Relaxed crystal structures

KFeCl3 (Pnma), relaxed in r2SCAN+U:
{"group": "Pnma", "cell": {"a": 8.779, "b": 3.859, "c": 14.118}, "sites": [["K", "4c", 0.0596, 0.25, 0.1735], ["Fe", "4c", 0.3361, 0.25, 0.9485], ["Cl", "4c", 0.2264, 0.25, 0.7955], ["Cl", "4c", 0.3237, 0.25, 0.5073], ["Cl", "4c", 0.4781, 0.25, 0.099]]}

FeCr2Cl6 (Pnnm), relaxed in r2SCAN+U:
{"group": "Pnnm", "cell": {"a": 5.946, "b": 6.463, "c": 10.55}, "sites": [["Fe", "2a", 0, 0, 0], ["Cr", "4e", 0, 0, 0.3321], ["Cl", "4g", 0.2758, 0.3481, 0], ["Cl", "8h", 0.2747, 0.3515, 0.3324]]}

MnFeCl4 (P-421m), relaxed in r2SCAN+U:
{"group": "P-42_1m", "cell": {"a": 5.935, "c": 7.553}, "sites": [["Fe", "2c", 0, 0.5, 0.1239], ["Mn", "2c", 0, 0.5, 0.6256], ["Cl", "4e", 0.2992, 0.7992, 0.1213], ["Cl", "4e", 0.3039, 0.8039, 0.6293]]}

Ni2FeCl6 (P42/mnm), relaxed in r2SCAN+U:
{"group": "P4_2/mnm", "cell": {"a": 5.769, "c": 10.911}, "sites": [["Fe", "2a", 0, 0, 0], ["Ni", "4e", 0, 0, 0.3323], ["Cl", "4f", 0.3076, 0.3076, 0], ["Cl", "8j", 0.3016, 0.3016, 0.3303]]}

Mn2FeCl6 (P-421m), relaxed in r2SCAN+U:
{"group": "P-42_1m", "cell": {"a": 5.971, "c": 11.338}, "sites": [["Fe", "2c", 0, 0.5, 0.0824], ["Mn", "2c", 0, 0.5, 0.4148], ["Mn", "2c", 0, 0.5, 0.7526], ["Cl", "4e", 0.2993, 0.7993, 0.0801], ["Cl", "4e", 0.3028, 0.8028, 0.4158], ["Cl", "4e", 0.3039, 0.8039, 0.7544]]}

Mn2FeCl6 (P42/mnm), relaxed in PBE+U:
{"group": "P4_2/mnm", "cell": {"a": 6.057, "c": 11.457}, "sites": [["Fe", "2a", 0, 0, 0], ["Mn", "4e", 0, 0, 0.3323], ["Cl", "4f", 0.3, 0.3, 0], ["Cl", "8j", 0.306, 0.306, 0.3363]]}
